Relaxed structures: amorphous Hf42Mg39La19 oxide

A learned potential made each cell by melting and quenching, and DFT then relaxed it at 0 K.

A cell of the glass, with its volume free (Hf17La8Mg16O62), relaxed in r2SCAN+rVV10:
103
Lattice="11.0221 0 0 0 11.0221 0 0 0 11.0221" pbc="T T T"
O 1.582 7.106 0.019
O 10.369 9.955 0.015
O 10.37 3.533 0.202
O 9.78 7.188 0.361
O 5.745 2.967 0.697
Mg 5.456 7.001 0.788
La 5.942 10.192 0.978
O 7.322 6.347 1.067
Hf 0.953 2.943 1.175
Hf 2.643 5.621 1.158
O 0.451 0.937 1.431
La 8.085 3.952 1.477
O 4.61 5.324 1.532
O 1.189 9.448 1.535
Hf 9.491 0.04 1.611
Hf 0.291 7.619 1.591
O 0.563 5.539 1.671
Mg 3.107 8.95 1.867
O 8.094 9.693 1.896
O 5.019 8.379 2.036
O 2.515 3.792 2.242
O 8.619 1.678 2.343
O 2.448 7.158 2.523
O 5.509 0.721 2.853
O 0.112 3.146 3.036
La 4.663 3.209 2.97
Mg 1.207 10.785 2.973
La 7.968 7.594 3.122
Mg 10.698 5.068 3.302
O 8.814 5.334 3.302
O 3.021 10.287 3.283
O 10.475 7.596 3.405
O 6.86 3.455 3.624
O 10.358 10.819 3.553
Mg 7.131 1.454 3.709
Mg 9.933 1.969 4.095
Mg 1.857 3.597 4.257
La 4.155 7.029 4.33
O 6.518 6.366 4.447
O 2.982 1.76 4.537
Hf 4.439 10.937 4.475
O 3.682 4.5 4.817
O 5.299 9.171 4.761
Hf 7.692 4.758 4.936
O 8.412 0.633 4.966
O 0.655 5.195 5.016
Mg 0.526 7.195 4.981
O 9.074 3.247 5.371
O 5.798 1.471 5.464
O 8.302 8.721 5.506
Hf 9.784 10.167 5.494
O 0.546 2.451 5.601
O 2.285 7.538 5.717
O 0.698 10.546 5.95
Hf 1.949 1.072 6.122
Mg 6.477 8.949 6.212
O 3.394 10.656 6.233
O 9.214 5.697 6.27
Hf 10.664 4.048 6.443
O 10.608 8.31 6.401
Hf 7.352 0.985 6.712
O 6.724 4.466 6.721
La 4.603 3.508 6.837
Mg 2.28 6.016 7.015
Mg 1.45 8.908 7.01
Hf 8.913 7.486 7.18
O 9.159 10.992 7.316
O 4.203 5.797 7.376
O 6.862 7.468 7.407
O 6.336 10.5 7.375
O 2.807 1.822 7.725
O 1.277 4.421 7.773
O 7.002 2.301 8.149
O 9.743 3.574 8.215
O 4.121 8.51 8.312
Hf 7.843 4.308 8.408
O 1.444 7.186 8.376
La 4.219 10.837 8.431
Hf 5.306 6.916 8.547
O 8.966 6.071 8.85
O 1.666 9.835 8.924
O 8.951 8.607 8.956
Mg 2.32 3.159 9.105
O 4.303 3.395 9.323
Hf 9.483 10.54 9.325
O 10.97 0.899 9.478
O 6.55 5.579 9.549
Hf 2.65 8.125 9.677
Mg 9.705 2.406 9.818
La 0.158 5.562 9.799
Mg 6.805 1.899 10.139
O 7.99 3.44 10.209
O 5.35 0.62 10.273
O 4.061 6.579 10.324
Hf 8.043 7.174 10.343
O 6.342 8.237 10.35
O 8.377 0.656 10.547
Mg 5.16 4.578 10.63
O 1.93 4.284 10.726
O 2.314 1.64 10.847
Mg 4.208 2.076 10.809
Hf 1.301 10.836 10.785
O 3.196 9.718 10.964

A cell of the glass, with its volume free (Hf17La8Mg16O62), relaxed in r2SCAN+rVV10:
103
Lattice="11.0887 0 0 0 11.0887 0 0 0 11.0887" pbc="T T T"
O 9.493 10.471 0.177
O 9.731 7.913 0.308
Hf 7.958 9.089 0.289
O 5.673 1.821 0.443
O 8.657 2.283 0.549
O 0.207 1.379 0.803
Mg 2.129 1.974 0.808
La 2.752 8.679 0.816
O 9.626 5.095 1.005
Hf 2.539 5.253 1.019
O 4.116 6.736 1.11
Hf 10.558 3.308 1.166
O 7.066 10.685 1.179
O 6.731 5.074 1.356
Mg 5.233 3.461 1.499
O 1.397 3.652 1.642
O 4.414 10.284 1.556
Mg 7.442 1.479 1.854
O 1.54 6.807 1.868
O 7.441 8.016 1.873
Mg 9.432 7.435 2.224
O 3.166 1.69 2.401
La 10.886 10.801 2.427
O 3.775 4.449 2.562
O 1.94 9.948 2.705
Hf 8.124 4.607 2.788
O 6.778 2.983 2.933
La 5.526 6.577 2.888
O 9.627 3.232 2.95
O 8.756 0.731 3.311
O 9.617 9.071 3.307
Hf 3.554 10.986 3.347
O 9.527 5.995 3.511
Hf 2.69 3.212 3.757
Mg 2.056 6.638 3.761
La 7.355 9.974 3.818
O 5.397 0.158 4.222
O 0.256 1.383 4.23
O 1.423 4.766 4.339
O 7.035 5.201 4.384
O 3.806 6.612 4.53
Hf 9.471 2.099 4.685
O 6.279 8.067 4.67
Mg 6.174 3.31 4.829
O 2.777 1.156 4.9
O 4.194 3.458 4.941
O 0.809 7.54 4.904
Mg 10.282 8.629 5.033
O 3.489 9.541 5.01
Hf 10.796 5.679 5.088
O 7.563 1.965 5.614
O 9.909 3.94 5.584
Mg 7.436 6.751 5.663
O 9.426 7.122 5.916
Hf 4.582 7.942 5.875
Mg 1.812 8.949 6.035
Hf 1.142 0.897 6.085
Mg 4.103 4.993 6.128
O 0.074 10.027 6.163
O 8.166 9.979 6.281
La 4.588 0.277 6.421
O 10.178 1.415 6.548
O 5.494 6.305 6.588
O 5.785 3.561 6.98
O 2.91 7.798 7.15
O 0.276 5.834 7.168
O 1.597 2.308 7.328
O 5.425 9.263 7.275
O 2.385 10.733 7.316
Hf 9.604 10.716 7.41
Hf 7.203 2.199 7.544
Mg 6.636 5.249 7.747
O 3.015 4.915 7.788
O 7.718 6.959 7.766
La 10.815 3.638 7.887
Mg 7.279 8.909 7.918
Hf 9.788 7.075 7.98
O 8.229 3.751 8.132
O 5.604 1.26 8.412
Hf 2.105 6.531 8.539
O 9.221 9.057 8.65
O 8.506 0.916 8.699
O 11.051 0.145 8.947
La 4.11 3.216 8.968
O 0.424 7.731 9.043
Mg 4.607 8.753 8.953
O 9.67 5.667 9.328
Hf 2.033 11.075 9.315
O 5.985 4.912 9.493
O 3.651 7.251 9.669
O 3.837 10.233 9.92
O 6.453 9.252 10.002
O 2.634 1.653 10.092
O 10.482 3.077 10.134
Mg 10.683 9.207 10.102
Hf 9.776 1.135 10.325
La 8.019 4.386 10.4
O 1.479 5.55 10.362
Mg 4.869 5.975 10.569
Mg 10.776 6.319 10.807
O 1.265 9.938 10.78
O 3.956 4.219 11.054
Hf 5.409 11.036 11.08

A cell of the glass, with its volume free (Hf17La8Mg16O62), relaxed in r2SCAN+rVV10:
103
Lattice="11.0364 0 0 0 11.0364 0 0 0 11.0364" pbc="T T T"
O 0.808 4.932 0.122
La 6.57 8.629 0.166
O 9.942 0.303 0.357
O 3.588 9.165 0.423
La 6.756 4.89 0.885
O 2.001 1.021 0.965
O 1.314 7.563 0.97
Mg 3.161 2.812 1.2
O 7.723 1.685 1.319
O 8.64 8.8 1.3
O 10.418 2.844 1.391
O 5.1 3.156 1.395
Hf 5.711 1.189 1.601
Hf 10.536 8.213 1.638
Mg 8.476 10.727 1.55
O 5.77 6.944 1.732
Hf 2.551 10.159 1.785
O 6.506 10.309 1.835
Mg 0.22 1.057 1.853
O 9.893 6.116 1.871
La 3.339 6.923 1.872
Hf 0.312 4.56 1.999
O 0.47 10.052 2.103
O 3.966 0.358 2.561
O 2.095 3.629 2.566
Mg 8.089 1.856 3.349
O 1.5 5.935 3.272
O 2.601 8.803 3.271
O 7.426 5.042 3.397
O 8.707 0.002 3.456
O 6.164 1.751 3.625
O 10.363 7.99 3.637
Mg 6.137 6.557 3.749
O 0.138 1.505 3.832
O 10.31 4.343 3.825
Hf 9.224 6.106 3.781
Mg 4.424 1.147 4.238
O 4.353 5.408 4.178
La 6.947 9.652 4.159
Hf 2.59 4.506 4.344
O 7.827 7.455 4.447
Mg 0.969 7.374 4.63
O 5.021 7.92 4.584
Mg 3.685 9.332 4.724
La 10.57 10.436 4.705
O 3.739 2.779 4.938
O 8.423 2.765 5.039
Hf 10.495 2.807 5.171
La 6.169 3.745 5.16
O 5.036 10.634 5.196
O 10.318 6.405 5.659
O 1.349 3.648 5.818
O 2.225 6.141 5.827
O 0.814 8.891 5.91
Hf 4.202 6.807 6.12
O 6.006 5.86 6.189
Mg 8.837 7.688 6.152
O 8.604 9.635 6.181
O 2.645 0.274 6.404
O 10.108 1.186 6.434
O 3.574 8.721 6.56
Hf 2.889 2.378 6.821
Mg 8.349 2.186 6.939
O 10.141 3.859 7.023
Hf 0.405 5.364 7.023
O 6.703 0.921 7.063
Hf 4.768 10.661 7.203
O 3.992 4.033 7.372
Hf 1.784 9.553 7.482
O 7.395 3.938 7.662
O 8.075 6.961 7.7
Hf 7.887 10.433 7.884
O 4.319 1.454 7.993
Mg 10.852 1.4 8.226
Hf 6.572 5.824 8.187
O 4.608 6.716 8.224
O 6.128 9.578 8.174
O 1.616 2.202 8.314
O 1.715 5.145 8.595
O 1.729 7.952 8.703
O 3.493 9.973 8.709
O 0.55 10.642 8.733
Mg 9.24 4.286 8.782
O 10.397 5.98 8.76
O 8.539 1.182 8.907
La 6.194 2.363 9.181
Hf 3.68 4.933 9.214
Mg 8.974 7.391 9.375
O 8.506 9.384 9.443
O 10.476 2.86 9.539
Mg 3.562 8.159 9.506
Mg 1.17 3.594 9.743
O 5.602 4.603 9.7
La 2.861 0.793 9.852
Mg 10.275 9.951 10.048
Hf 0.965 6.699 10.115
O 7.268 6.625 10.157
O 3.064 3.327 10.33
O 8.075 3.712 10.379
O 3.186 6.449 10.515
O 10.483 8.031 10.498
O 5.157 0.892 10.721
Hf 9.25 2.155 10.92

A cell of the glass, with its volume free (Hf17La8Mg16O62), relaxed in r2SCAN+rVV10:
103
Lattice="10.9617 0 0 0 10.9617 0 0 0 10.9617" pbc="T T T"
O 6.826 5.537 0.062
O 6.36 2.736 0.334
O 9.506 2.633 0.422
Mg 8.147 4.126 0.434
O 10.068 9.619 0.36
Mg 9.595 0.606 0.564
O 3.518 1.927 0.638
La 6.682 9.501 0.78
O 4.244 8.881 0.947
Hf 3.633 10.95 1.087
O 9.627 5.485 1.168
O 4.454 5.679 1.296
O 1.594 10.439 1.457
La 10.011 7.755 1.929
O 8.274 0.354 2.007
Hf 6.893 1.716 1.985
Mg 10.235 3.696 2.047
O 1.253 4.111 1.972
O 5.433 0.241 2.086
La 3.413 3.672 2.129
Mg 3.465 7.336 2.136
La 6.682 6.016 2.348
O 7.656 8.099 2.412
O 7.768 3.57 2.459
O 1.384 7.548 2.536
O 2.99 0.951 3.081
O 10.755 1.496 3.116
Hf 1.248 10.915 3.415
O 5.043 7.437 3.486
Mg 9.11 0.198 3.686
O 10.512 9.734 3.743
O 2.836 5.848 3.824
O 6.268 1.88 3.859
Mg 1.214 4.724 3.909
Mg 4.679 0.796 4.015
O 10.249 4.195 3.968
O 5.427 4.578 3.991
O 10.199 7.195 4.233
Mg 6.342 8.711 4.344
O 2.444 9.448 4.391
Hf 7.189 3.561 4.509
Hf 1.42 7.566 4.558
O 7.874 5.468 4.672
O 7.945 9.823 4.699
O 8.648 1.897 4.938
Hf 10.596 2.437 4.96
Hf 4.474 6.108 4.973
O 5.218 10.218 5.096
O 1.533 3.29 5.285
O 0.778 0.765 5.432
O 4.228 2.037 5.492
Hf 9.665 5.673 5.492
Hf 9.582 8.895 5.479
O 0.815 5.789 5.625
O 3.009 7.402 5.936
Mg 2.451 1.589 6.002
O 5.544 7.625 6.048
Hf 3.742 9.303 6.034
O 0.588 8.618 6.124
La 7.144 0.513 6.327
O 6.594 3.361 6.414
O 10.191 3.879 6.62
O 3.924 5.006 6.701
O 9.369 7.27 6.742
O 9.612 10.442 6.781
Mg 0.732 10.39 6.969
O 2.766 10.783 7.001
Hf 4.657 3.099 7.065
Hf 1.243 4.322 7.125
O 7.073 9.515 7.556
O 2.615 2.795 7.656
Mg 3.287 6.603 7.736
O 5.243 1.203 7.937
Mg 0.146 7.517 7.897
O 7.088 6.067 8.049
Hf 6.157 7.792 8.046
Mg 7.35 4.14 8.066
O 4.201 8.819 8.135
O 1.491 6.046 8.191
O 8.002 1.985 8.36
O 0.432 9.378 8.635
Mg 4.047 10.74 8.625
O 5.571 3.583 8.968
O 0.437 3.663 8.996
La 8.988 9.603 8.986
O 4.558 6.666 9.276
Hf 9.688 2.607 9.352
O 8.716 4.352 9.486
O 10.077 7.125 9.621
Hf 6.358 1.535 9.655
Mg 8.249 6.333 9.697
O 10.851 0.937 9.842
O 7.213 8.165 9.849
La 2.095 2.179 9.876
Mg 3.7 8.275 10.123
O 2.681 10.677 10.072
O 5.175 0.033 10.346
Hf 4.945 5.043 10.335
O 7.844 0.31 10.391
O 3.022 4.339 10.458
Hf 0.988 9.621 10.522
La 0.732 5.678 10.564
O 1.855 7.836 10.617

A cell of the glass, with its volume free (Hf17La6Mg15O58), relaxed in r2SCAN+rVV10:
96
Lattice="10.8143 0 0 0 10.8143 0 0 0 10.8143" pbc="T T T"
Hf 10.71 6.618 0.09
O 6.126 8.281 0.348
O 0.181 10.157 0.345
O 9.55 2.52 0.625
O 9.189 7.672 0.738
O 1.624 7.295 0.822
O 0.29 4.779 0.935
O 7.128 5.507 0.879
Hf 4.071 0.556 1.011
La 4.733 4.422 0.958
Mg 1.76 9.289 1.049
La 7.476 1.153 1.171
Hf 0.37 1.138 1.348
Mg 9.31 9.513 1.426
O 3.777 2.409 1.484
Mg 8.207 4.069 1.653
O 2.234 0.322 1.968
O 4.44 6.605 1.98
La 6.657 7.22 2.246
O 9.572 0.449 2.288
O 6.59 3.147 2.376
Hf 2.587 6.804 2.629
O 5.069 10.791 2.576
O 2.606 4.715 2.754
O 0.798 2.458 2.863
O 7.651 9.314 2.852
Hf 0.505 4.439 3.019
O 2.048 8.708 2.995
Mg 2.718 2.149 3.172
O 9.301 4.504 3.268
O 0.683 6.435 3.627
Mg 3.274 10.043 3.62
O 7.511 1.146 3.824
Hf 6.398 10.246 4.084
Mg 9.413 0.714 4.202
Hf 6.207 2.745 4.257
O 4.166 2.87 4.329
Mg 0.535 8.282 4.438
Mg 3.812 4.751 4.512
O 5.799 4.979 4.464
O 4.762 8.998 4.532
O 2.582 0.681 4.677
O 3.177 6.599 4.724
O 10.527 10.006 4.704
Mg 8.824 4.874 5.095
O 1.14 4.169 5.178
O 5.531 0.922 5.399
Mg 1.484 6.041 5.602
O 7.434 3.513 5.68
O 10.324 1.599 5.801
O 1.956 8.955 5.791
Hf 1.068 0.081 5.85
Mg 3.738 1.786 5.902
O 7.117 9.705 5.926
O 7.964 6.358 6.124
Hf 3.798 8.07 6.074
O 0.021 7.03 6.304
Hf 6.154 5.188 6.422
O 4.218 4.519 6.721
Hf 0.44 3.137 6.76
O 1.97 1.811 6.914
O 9.67 4.481 6.856
O 5.501 7.112 6.877
Hf 7.39 8.101 7.108
Hf 5.87 10.812 7.246
Mg 8.299 2.953 7.38
O 2.672 6.828 7.439
Mg 1.051 8.243 7.548
O 4.147 9.614 7.469
O 4.565 1.481 7.732
O 9.229 8.602 7.721
Hf 9.646 6.357 7.819
O 0.9 10.282 7.854
O 7.27 1.313 8.016
O 6.774 4.159 8.128
O 9.972 2.389 8.448
Hf 3.191 4.987 8.399
O 1.303 4.181 8.469
O 6.593 9.312 8.525
O 7.761 6.812 8.791
La 9.496 10.749 8.791
La 2.609 0.788 8.919
O 0.264 7.19 9.048
Hf 5.817 2.518 9.1
O 4.057 3.418 9.487
O 9.579 5.145 9.637
La 4.556 8.199 9.625
Mg 7.524 5.093 9.806
O 4.076 5.97 9.844
Hf 10.707 3.44 10.048
Mg 7.743 8.389 10.13
O 5.415 0.93 10.378
O 1.23 1.976 10.458
O 6.991 3.17 10.568
O 3.205 9.906 10.599
O 8.325 10.242 10.634

A cell of the glass, with its volume free (Hf16La8Mg15O59), relaxed in r2SCAN+rVV10:
98
Lattice="10.83 0 0 0 10.83 0 0 0 10.83" pbc="T T T"
O 3.052 0.158 0.111
Mg 10.813 2.833 0.212
O 2.763 3.771 0.32
O 1.277 6.268 0.374
Mg 7.656 6.73 0.358
O 0.415 9.436 0.624
O 0.788 1.179 0.739
La 2.857 8.022 0.65
Mg 10.199 5.863 0.757
O 8.462 10.415 1.013
Mg 9.417 8.704 1.254
O 8.183 5.165 1.39
La 3.566 1.85 1.652
O 5.624 3.185 1.703
O 0.114 4.151 1.655
O 7.182 8.049 1.683
Hf 6.612 10.01 1.69
Hf 2.094 5.006 1.788
O 3.884 6.034 1.778
La 7.941 2.763 1.903
O 4.718 9.193 1.946
O 9.846 7.008 2.338
Hf 0.583 10.746 2.332
O 1.728 8.817 2.811
Mg 5.653 7.551 2.995
O 2.556 3.492 3.071
O 6.954 0.542 3.199
O 10.215 1.333 3.214
O 10.018 9.487 3.201
Hf 8.365 5.916 3.298
O 2.273 0.478 3.373
Mg 3.461 9.485 3.439
O 1.367 6.059 3.501
O 6.452 5.849 3.621
Hf 0.242 7.775 3.74
O 8.857 4.077 3.869
O 4.47 1.88 4.009
La 0.435 3.323 4.022
La 4.795 4.246 4.044
Mg 8.955 0.059 4.124
O 4.172 7.808 4.251
O 6.807 8.551 4.466
Mg 2.725 6.704 4.865
O 9.445 6.832 4.949
O 4.529 10.363 4.862
Hf 6.073 1.032 5.035
Hf 3.055 0.987 5.3
O 8.175 1.396 5.39
O 6.313 3.069 5.551
Mg 8.284 3.336 5.552
O 3.224 4.961 5.55
O 1.058 7.656 5.661
Mg 8.249 8.265 5.799
Hf 5.248 8.667 5.799
O 1.346 1.926 5.86
O 9.48 9.913 5.982
O 2.156 10.197 6.249
O 10.822 4.305 6.277
O 6.593 10.413 6.494
Hf 10.712 6.255 6.641
O 3.647 7.363 6.65
O 4.522 1.626 6.665
Mg 0.386 0.023 6.818
O 6.684 7.66 7.037
Hf 8.378 0.328 7.181
O 8.113 4.233 7.213
O 5.516 5.124 7.376
Hf 3.539 5.523 7.495
Hf 2.293 8.612 7.538
O 9.997 1.534 7.611
O 4.373 9.485 7.629
Hf 0.806 2.888 7.674
Hf 6.128 3.161 7.689
O 9.176 6.963 7.697
Hf 7.316 5.941 8.048
O 1.389 6.579 7.956
O 2.386 3.994 8.088
O 0.416 9.522 8.346
O 7.355 1.697 8.39
O 1.671 1.228 8.623
O 8.33 9.904 8.836
La 4.048 0.821 8.871
Mg 8.77 3.222 9.001
Mg 9.722 8.43 8.996
La 6.12 8.978 9.019
O 4.838 2.901 9.177
O 10.757 3.852 9.306
O 7.11 4.332 9.393
O 3.597 6.112 9.472
O 2.623 9.086 9.454
Mg 1.732 5.145 9.624
O 6.478 6.836 9.7
Hf 1.26 10.612 10.051
Mg 7.996 0.572 10.203
O 9.328 7.372 10.555
O 8.898 2.266 10.748
La 5.071 4.726 10.714
O 6.08 10.774 10.694
